Relaxed structures: Fm-3m CaSe(100) on F-43m CuI(110)

3 cells of CaSe(100) on 2 of CuI(110), with [011] along [1-10]; the film is strained by +1.1% and −4.7% in the plane and +0.7% along its normal. The learned potential PET-MAD placed the film on the substrate, for up to three pairs of terminations. DFT then relaxed up to 6 Å on each side of the interface, with the rest of the substrate held and the rest of the film rigid, and the same atoms of each slab alone.

The interface (21 Ca, 18 Cu, 18 I and 21 Se atoms), relaxed in r2SCAN+rVV10:
78
Lattice="4.2321 0 0 0 11.9703 0 0 0 51.2" pbc="T T F"
I 2.1 1.431 6.778
I 2.1 7.417 6.778
Cu 4.214 0.667 7.969
Cu 4.214 6.653 7.969
Cu 2.138 2.717 8.96
Cu 2.138 8.703 8.96
I 0.013 4.346 9.092
I 0.013 10.332 9.092
Cu 0.006 5.941 11.093
Cu 0.006 11.926 11.093
I 2.12 1.448 11.215
I 2.12 7.434 11.215
Cu 2.116 2.993 13.289
I 0 4.489 13.289
Cu 2.116 8.978 13.289
I 0 10.474 13.289
Cu 0 0 15.406
I 2.116 1.496 15.406
Cu 0 5.985 15.406
I 2.116 7.481 15.406
Cu 2.116 2.993 17.521
I 0 4.489 17.521
Cu 2.116 8.978 17.521
I 0 10.474 17.521
I 2.122 7.319 19.516
Cu 0.001 0.067 19.607
I 2.118 1.558 19.639
Cu 0.006 5.82 19.794
Cu 2.126 9.081 21.339
I 0.01 10.453 21.647
Cu 2.124 3.009 21.796
I 0.008 4.48 22.05
I 2.125 7.598 23.483
I 2.131 1.112 23.617
Cu 0.017 11.549 24.146
Cu 0.008 6.231 24.169
Se 0.019 10.467 26.304
Ca 2.136 8.438 26.453
Ca 2.135 0.534 26.618
Ca 2.135 4.384 26.61
Se 0.019 6.379 26.564
Se 0.019 2.488 26.689
Se 2.136 8.467 29.444
Se 2.136 0.452 29.549
Ca 0.02 2.477 29.548
Ca 0.02 6.453 29.521
Ca 0.02 10.458 29.476
Se 2.136 4.482 29.56
Ca 2.136 0.476 32.488
Se 0.019 2.471 32.488
Ca 2.136 4.466 32.488
Se 0.019 6.461 32.488
Ca 2.136 8.456 32.488
Se 0.019 10.451 32.488
Se 2.136 0.476 35.468
Ca 0.019 2.471 35.468
Se 2.136 4.466 35.468
Ca 0.019 6.461 35.468
Se 2.136 8.456 35.468
Ca 0.019 10.451 35.468
Ca 2.136 0.476 38.448
Se 0.019 2.471 38.448
Ca 2.136 4.466 38.448
Se 0.019 6.461 38.448
Ca 2.136 8.456 38.448
Se 0.019 10.451 38.448
Se 2.136 0.476 41.398
Ca 0.022 2.473 41.438
Se 2.136 4.466 41.398
Ca 0.022 6.463 41.438
Se 2.136 8.457 41.398
Ca 0.022 10.453 41.438
Ca 2.136 0.476 44.31
Ca 2.136 4.466 44.31
Ca 2.136 8.457 44.31
Se 0.02 2.471 44.43
Se 0.02 6.461 44.43
Se 0.02 10.451 44.43

The strained slab of Fm-3m CaSe(100) alone (21 Ca and 21 Se atoms), relaxed in r2SCAN+rVV10:
42
Lattice="4.2321 0 0 0 11.9703 0 0 0 32" pbc="T T F"
Se 0.025 2.469 7.04
Se 0.024 6.459 7.041
Se 0.024 10.448 7.041
Ca 2.14 0.473 7.16
Ca 2.14 4.464 7.16
Ca 2.139 8.454 7.161
Ca 0.021 2.468 10.026
Ca 0.024 6.458 10.026
Ca 0.025 10.448 10.025
Se 2.138 0.474 10.069
Se 2.139 4.464 10.069
Se 2.141 8.452 10.069
Ca 2.141 0.475 13.018
Se 0.025 2.47 13.018
Ca 2.141 4.465 13.018
Se 0.025 6.46 13.018
Ca 2.141 8.455 13.018
Se 0.025 10.45 13.018
Se 2.141 0.475 15.998
Ca 0.025 2.47 15.998
Se 2.141 4.465 15.998
Ca 0.025 6.46 15.998
Se 2.141 8.455 15.998
Ca 0.025 10.45 15.998
Ca 2.141 0.475 18.978
Se 0.025 2.47 18.978
Ca 2.141 4.465 18.978
Se 0.025 6.46 18.978
Ca 2.141 8.455 18.978
Se 0.025 10.45 18.978
Se 2.141 0.475 21.928
Se 2.141 4.465 21.928
Se 2.141 8.455 21.928
Ca 0.028 2.471 21.968
Ca 0.028 6.461 21.968
Ca 0.028 10.451 21.968
Ca 2.141 0.475 24.839
Ca 2.141 4.465 24.839
Ca 2.141 8.455 24.839
Se 0.025 2.469 24.96
Se 0.025 6.459 24.96
Se 0.025 10.45 24.96
